Relaxed point defects in ZnZr6N4 (Cmcm)

Each is one defect in a periodic cell, named by the atoms that it adds and removes. Nearby atoms may have rearranged, and its site needn't be the most stable one. Unless it was free, the lattice is the bulk crystal's, which may come from another functional.

One Zr vacancy (N40Zn10Zr59), relaxed in r2SCAN:
109
Lattice="-8.2964 -5.522 0 0 -11.0441 0 0 -22.0882 17.141" pbc="T T T"
Zr -6.628 -11.044 0
Zr -3.234 -11.044 0
Zr -5.063 -5.522 0
Zr -1.668 -5.522 0
N -6.56 -14.966 0.696
N -4.971 -9.527 0.658
N -1.736 -9.444 0.696
N -3.326 -4.005 0.658
N 0 -3.994 0.667
Zr -1.626 -13.483 1.34
Zr -6.671 -7.961 1.34
Zr -4.951 -13.479 1.376
Zr -3.345 -7.957 1.376
Zr 0 -8.009 1.352
N -6.629 -12.076 2.068
N -3.276 -12.064 2.064
N 0 -12.14 2.148
N -1.667 -6.554 2.068
N -5.021 -6.542 2.064
Zr -6.705 -16.161 2.487
Zr -1.591 -10.639 2.487
Zr -3.338 -16.15 2.556
Zr -4.958 -10.628 2.556
Zr 0 -5.12 2.561
Zn -6.631 -20.347 4.28
Zr -4.987 -18.21 4.271
Zn -5.001 -14.821 4.256
Zn -1.666 -14.825 4.28
Zr -6.634 -12.682 4.28
Zr -3.309 -12.688 4.271
Zr 0 -12.715 4.318
Zn -3.296 -9.299 4.256
Zn 0 -9.291 4.27
Zr -1.663 -7.16 4.28
Zr -4.97 -21.678 6
Zr -6.638 -16.155 5.996
Zr -3.326 -16.156 6
Zr 0 -16.155 6.007
Zr -1.659 -10.633 5.996
N -6.634 -23.121 6.499
N -4.98 -17.603 6.498
N -1.663 -17.599 6.499
N -3.317 -12.081 6.498
N 0 -12.079 6.513
Zr -6.633 -19.026 7.208
Zr -3.319 -19.025 7.201
Zr 0 -19.024 7.199
Zr -4.977 -13.502 7.201
Zr -1.663 -13.504 7.208
N -4.976 -20.558 7.9
N -1.658 -20.559 7.895
N -6.639 -15.037 7.895
N -3.32 -15.036 7.9
N 0 -15.039 7.905
Zr -6.633 -22.088 8.571
Zr -3.316 -22.088 8.571
Zr -4.981 -16.566 8.571
Zr -1.664 -16.566 8.571
Zr 0 -11.044 8.571
N -4.976 -23.618 9.242
N -1.658 -23.617 9.246
N -6.639 -18.095 9.246
N -3.32 -18.096 9.242
N 0 -18.093 9.236
Zr -6.633 -25.15 9.933
Zr -3.319 -25.152 9.94
Zr -4.977 -19.63 9.94
Zr -1.663 -19.628 9.933
Zr 0 -14.109 9.942
N -4.98 -26.573 10.643
N -6.634 -21.055 10.642
N -3.317 -21.051 10.643
N 0 -21.053 10.628
N -1.663 -15.533 10.642
Zr -6.638 -28.022 11.145
Zr -4.97 -22.499 11.141
Zr -1.659 -22.5 11.145
Zr -3.326 -16.976 11.141
Zr 0 -16.978 11.134
Zr 0 -20.417 12.823
Zr -6.634 -31.494 12.861
Zn -5.001 -29.355 12.885
Zr -4.987 -25.967 12.87
Zr -1.663 -25.972 12.861
Zn -6.631 -23.829 12.861
Zn -3.296 -23.833 12.885
Zn 0 -23.841 12.871
Zr -3.309 -20.445 12.87
Zn -1.666 -18.307 12.861
Zr -3.338 -28.027 14.585
Zr 0 -28.012 14.58
Zr -4.958 -22.505 14.585
Zr -6.705 -28.016 14.654
Zr -1.591 -22.494 14.654
N 0 -20.992 14.993
N -6.629 -32.1 15.073
N -3.276 -32.112 15.077
N -5.021 -26.59 15.077
N -1.667 -26.578 15.073
Zr -4.951 -30.697 15.765
Zr -1.626 -30.693 15.801
Zr -6.671 -25.171 15.801
Zr -3.345 -25.175 15.765
Zr 0 -25.124 15.789
N -6.56 -29.211 16.445
N -1.736 -23.689 16.445
N -4.971 -34.649 16.483
N -3.326 -29.127 16.483
N 0 -29.139 16.474
